Relaxed surfaces of Ba2SiGe3 (Pnma)

Miller indices refer to the conventional cell with roughly a = 9.0 Å, b = 6.8 Å, c = 11.7 Å. A slab's termination, or an adsorbate's site, needn't be the most stable one. Unless it was free, the lattice is the bulk crystal's, which may come from another functional.

A (111) slab (48 Ba, 72 Ge and 24 Si atoms), relaxed in r2SCAN+rVV10:
144
Lattice="13.4593 0 0 6.6174 21.552 0 0 0 30.5893" pbc="T T F"
Ba 10.225 0.7 8.177
Ge 6.695 8.056 8.316
Ge 16.444 18.932 8.318
Ba 10.378 7.755 8.433
Ba 7.212 4.81 8.53
Ba 17.604 15.826 8.515
Ba 13.326 17.479 8.998
Ba 3.456 6.706 9.117
Ge 13.503 7.165 9.064
Si 13.252 9.624 9.118
Ge 9.995 17.916 9.063
Si 9.992 20.332 9.177
Si 10.279 4.556 9.603
Ge 12.339 14.373 9.813
Ge 2.138 3.603 9.914
Ge 14.85 14.508 9.869
Ge 4.637 3.628 9.988
Ge 7.972 9.27 10.15
Ba 16.179 11.405 10.092
Si 6.841 15.607 10.13
Ge 17.961 19.997 10.082
Ba 5.932 0.538 10.181
Ge 5.474 9.292 10.155
Ge 15.37 20.183 10.279
Ge 8.852 2.613 10.364
Ge 11.429 2.625 10.503
Ge 5.469 13.502 10.475
Ge 7.966 13.496 10.461
Ba 0.774 0.568 10.683
Si 6.693 7.18 10.689
Ba 10.761 11.581 10.735
Si 16.548 18.08 10.677
Ge 14.68 8.513 10.858
Ge 8.784 19.082 10.934
Ge 12.224 8.331 10.998
Ge 11.286 19.142 10.982
Si 13.635 13.163 11.559
Si 3.383 2.392 11.705
Ge 13.514 15.597 11.746
Ge 3.362 4.829 11.831
Ba 9.945 15.984 11.817
Ba 13.334 5.22 11.855
Ge 10.008 4.048 12.045
Ge 6.681 14.662 12.393
Ba 6.047 18.032 12.479
Ba 9.43 7.368 12.655
Ba 6.844 11.311 12.809
Ba 10.255 0.424 12.865
Ba 6.572 3.898 12.87
Ba 16.69 14.629 12.875
Ba 3.998 7.928 13.084
Ba 13.93 18.664 13.091
Ge 6.713 0.481 13.371
Ge 16.776 11.207 13.405
Ba 13.576 9.922 13.828
Ba 10.103 20.601 13.785
Ge 10.082 10.4 13.896
Ge 6.615 21.152 13.903
Si 13.402 2.067 14.004
Si 10.046 12.859 13.995
Ge 12.24 6.764 14.833
Ge 14.753 6.79 14.845
Ge 8.762 17.534 14.827
Si 6.765 8.01 14.936
Ba 12.824 14.496 14.914
Ge 11.278 17.526 14.87
Si 16.807 18.82 14.874
Ba 2.748 3.715 15.021
Ge 5.469 1.672 15.217
Ge 8.003 1.659 15.195
Ge 4.577 12.388 15.235
Ge 15.505 12.406 15.239
Ge 5.457 5.93 15.395
Ge 7.99 5.917 15.372
Ge 18.031 16.735 15.35
Ge 15.5 16.753 15.354
Ba 10.711 3.874 15.568
Ge 12.166 0.799 15.744
Si 3.27 10.321 15.715
Ge 8.799 11.615 15.719
Ba 7.253 14.646 15.676
Si 13.312 21.131 15.653
Ge 1.22 0.825 15.756
Ge 11.314 11.607 15.762
Si 13.517 5.523 16.585
Si 10.031 16.282 16.595
Ge 13.461 7.989 16.686
Ge 9.995 18.741 16.693
Ba 9.973 8.54 16.804
Ba 6.501 19.219 16.761
Ge 6.746 7.108 17.218
Ge 16.76 17.934 17.184
Ba 6.147 10.477 17.499
Ba 16.079 21.213 17.505
Ba 6.887 3.691 17.719
Ba 3.204 7.165 17.725
Ba 16.846 14.512 17.715
Ba 13.233 17.831 17.781
Ba 4.03 0.221 17.934
Ba 14.03 11.11 18.11
Ge 13.396 14.479 18.196
Ge 3.452 3.541 18.544
Ba 13.585 2.37 18.734
Ge 10.097 2.76 18.759
Ba 10.131 13.157 18.772
Ge 6.563 13.544 18.843
Si 10.076 5.198 18.885
Si 6.441 15.978 19.031
Ge 8.791 9.999 19.608
Ge 7.853 20.81 19.591
Ge 11.292 10.06 19.655
Ge 18.856 20.628 19.732
Si 6.766 0.409 19.9
Ba 12.685 7.021 19.906
Si 3.529 11.062 19.912
Ba 9.316 17.56 19.854
Ge 2.03 4.964 20.087
Ge 12.11 15.645 20.128
Ge 14.607 15.639 20.115
Ge 4.607 4.976 20.225
Ge 4.707 8.959 20.31
Ba 7.527 7.052 20.408
Ge 14.603 19.85 20.434
Ge 12.104 19.871 20.44
Ge 15.575 9.144 20.507
Si 13.236 13.534 20.459
Ba 17.357 17.736 20.497
Ge 8.822 3.961 20.602
Ge 11.321 3.986 20.675
Ge 5.227 14.634 20.72
Ge 7.738 14.768 20.777
Si 3.18 3.033 20.986
Si 10.085 8.809 21.412
Ge 13.416 0.424 21.525
Ba 10.004 0.883 21.472
Ge 10.082 11.225 21.526
Si 6.824 19.517 21.471
Ba 6.75 11.663 21.592
Ba 6.247 2.779 22.059
Ba 15.932 13.315 22.075
Ba 9.699 21.387 22.157
Ge 3.633 10.21 22.271
Ge 13.381 21.085 22.274
Ba 3.234 6.889 22.412

A (112) slab (24 Ba, 36 Ge and 12 Si atoms), relaxed in r2SCAN+rVV10:
72
Lattice="11.306 0 0 -3.161 15.9042 0 0 0 27.8903" pbc="T T F"
Ge 4.378 14.808 8.009
Si 5.742 0.546 8.192
Ge 4.411 4.759 8.398
Ge 8.077 1.239 8.723
Si 2.168 5.579 8.754
Ba 5.867 7.616 9.241
Ba -0.502 3.202 9.487
Ge 8.526 5.547 9.493
Ba 8.895 10.85 9.628
Ba 2.698 12.615 9.645
Ge 5.683 11.117 9.733
Ge 2.85 3.491 9.897
Ge 9.239 7.793 10.3
Ge 3.566 15.698 10.34
Ba 3.363 0.328 10.532
Ba 6.652 14.695 10.466
Ba 6.263 3.264 10.716
Ge 3.695 5.685 10.749
Ba 1.287 7.975 10.744
Ge 4.116 9.836 11.265
Si 10.053 5.781 11.449
Ge 0.242 11.201 11.542
Si -1.346 13.179 11.636
Ge 7.709 6.397 11.767
Si 6.476 10.146 11.906
Ge 4.979 12.12 11.967
Ge 0.414 1.086 12.16
Si 9.358 1.741 12.479
Ge 0.924 13.44 12.53
Ba 1.914 4.152 13.175
Ge 4.439 1.725 13.473
Ba 4.97 7.279 13.483
Ba 3.657 15.242 13.534
Ba 9.572 8.61 13.647
Ge -0.777 11.982 13.721
Ge 7.006 15.63 13.677
Ge 5.212 3.979 14.213
Ge 1.689 7.627 14.169
Ba 2.646 10.998 14.244
Ge -0.366 1.98 14.417
Ba 8.56 4.366 14.356
Ba 7.248 12.329 14.408
Ba -1.002 15.457 14.715
Si 6.02 1.964 15.411
Ge -0.013 6.168 15.361
Ge 3.658 2.618 15.73
Ge 7.239 7.488 15.923
Si 5.742 9.463 15.984
Ge 4.508 13.212 16.124
Si 2.257 6.43 16.255
Ge 0.67 8.407 16.348
Si 2.164 13.827 16.442
Ge 8.102 9.772 16.625
Ba -0.375 11.634 17.147
Ge 8.522 13.923 17.141
Ba 9.116 0.441 17.175
Ba 0.709 3.377 17.358
Ba 5.566 4.914 17.424
Ge 8.651 3.911 17.551
Ge 2.978 11.816 17.59
Ge 1.222 0.213 17.993
Ba 9.52 6.994 18.245
Ge 6.534 8.492 18.157
Ba 3.322 8.758 18.263
Ba 4.575 0.502 18.403
Ge 3.691 14.062 18.397
Ba 6.351 11.993 18.649
Si -1.256 14.029 19.137
Ge 7.302 2.466 19.168
Ge 7.806 14.849 19.493
Si 9.637 3.158 19.698
Ge 7.84 4.801 19.881

A (112) slab (40 Ba, 60 Ge and 20 Si atoms), relaxed in r2SCAN+rVV10:
120
Lattice="11.306 0 0 -3.161 15.9042 0 0 0 35.8238" pbc="T T F"
Ge 4.397 14.757 8.044
Si 5.753 0.491 8.203
Ge 4.408 4.758 8.329
Ge 8.086 1.202 8.72
Si 2.134 5.491 8.688
Ba 5.882 7.622 9.228
Ge 8.523 5.535 9.436
Ba -0.497 3.178 9.479
Ba 8.892 10.867 9.684
Ba 2.676 12.618 9.72
Ge 2.891 3.45 9.85
Ge 5.687 11.163 9.789
Ge 9.228 7.779 10.268
Ge 3.586 15.686 10.361
Ba 3.379 0.301 10.544
Ba 1.27 8.003 10.55
Ba 6.663 14.668 10.499
Ba 6.265 3.264 10.675
Ge 3.67 5.684 10.67
Ge 4.105 9.837 11.276
Si 10.06 5.762 11.392
Ge 0.209 11.201 11.643
Ge 7.716 6.361 11.731
Si -1.358 13.195 11.708
Si 6.463 10.14 11.938
Ge 4.957 12.105 12.041
Ge 0.43 1.065 12.191
Si 9.372 1.72 12.546
Ge 0.915 13.442 12.602
Ba 1.934 4.174 13.111
Ge 4.516 1.707 13.439
Ba 4.948 7.258 13.431
Ba 3.669 15.199 13.545
Ba 9.576 8.632 13.606
Ge 7.048 15.605 13.718
Ge 1.568 7.619 13.82
Ge -0.793 12.018 13.822
Ge 5.251 3.982 14.179
Ba 2.619 10.953 14.338
Ge -0.312 1.978 14.444
Ba 8.612 4.417 14.377
Ba 7.212 12.278 14.499
Ba -0.968 15.459 14.781
Ge 0.056 6.236 15.299
Si 6.069 1.98 15.376
Ge 3.703 2.613 15.663
Si 2.418 6.616 15.899
Ge 7.283 7.414 15.864
Si 5.684 9.324 16.001
Ge 0.82 8.527 16.056
Ge 4.455 13.246 16.243
Si 2.086 13.882 16.547
Ge 8.05 9.707 16.601
Ba 9.15 0.476 17.023
Ba 0.922 3.608 17.314
Ba -0.472 11.468 17.408
Ge -2.755 13.928 17.368
Ba 5.541 4.944 17.507
Ge 8.835 3.866 17.724
Ge 2.925 11.874 17.723
Ge 1.148 0.326 18.101
Ge 6.544 8.334 18.1
Ba 9.837 7.255 18.317
Ba 4.545 0.732 18.415
Ba 3.151 8.592 18.51
Ge 3.666 14.176 18.456
Ba 6.228 11.724 18.8
Ge 7.328 2.492 19.223
Si -1.175 14.221 19.277
Ge 7.762 14.858 19.58
Si 9.694 2.875 19.823
Ge 3.253 3.673 19.767
Si 1.654 5.583 19.925
Ge 8.096 4.785 19.96
Ge 0.369 9.587 20.16
Si -1.997 10.219 20.448
Ge 4.017 5.964 20.525
Ba 1.88 12.645 21.043
Ba 5.006 15.826 21.325
Ba 6.766 7.783 21.446
Ge 4.384 10.221 21.38
Ba 1.454 1.246 21.486
Ge -1.179 8.217 21.645
Ge 4.865 0.182 22.002
Ge 2.504 4.581 22.004
Ge 5.169 12.499 22.106
Ba 5.803 3.568 22.217
Ba 8.548 12.904 22.279
Ba -0.875 4.941 22.392
Ge -0.444 10.493 22.385
Ba 2.138 8.025 22.713
Ge -0.003 14.661 23.221
Si 6.007 10.48 23.278
Ge 3.643 11.134 23.632
Ge 10.421 0.095 23.783
Si 8.916 2.06 23.886
Ge 7.663 5.839 24.093
Si 2.27 14.909 24.116
Ge 3.863 0.998 24.181
Si 5.319 6.438 24.431
Ge -0.033 2.363 24.548
Ba 9.113 8.936 25.149
Ge 0.403 6.515 25.154
Ba 2.802 4.196 25.274
Ba 0.693 11.899 25.28
Ba 5.555 13.436 25.325
Ge 8.631 12.418 25.463
Ge 6.151 4.42 25.556
Ge 9.692 1.037 26.035
Ge 1.182 8.75 25.974
Ba 6.486 1.333 26.139
Ba -1.764 15.486 26.104
Ba 4.57 9.022 26.345
Ge 6.856 6.664 26.388
Ba 9.496 4.578 26.596
Si 1.938 6.708 27.136
Ge 7.292 10.997 27.104
Ge -0.336 7.441 27.495
Si -1.681 11.709 27.62
Ge 7.821 13.346 27.779
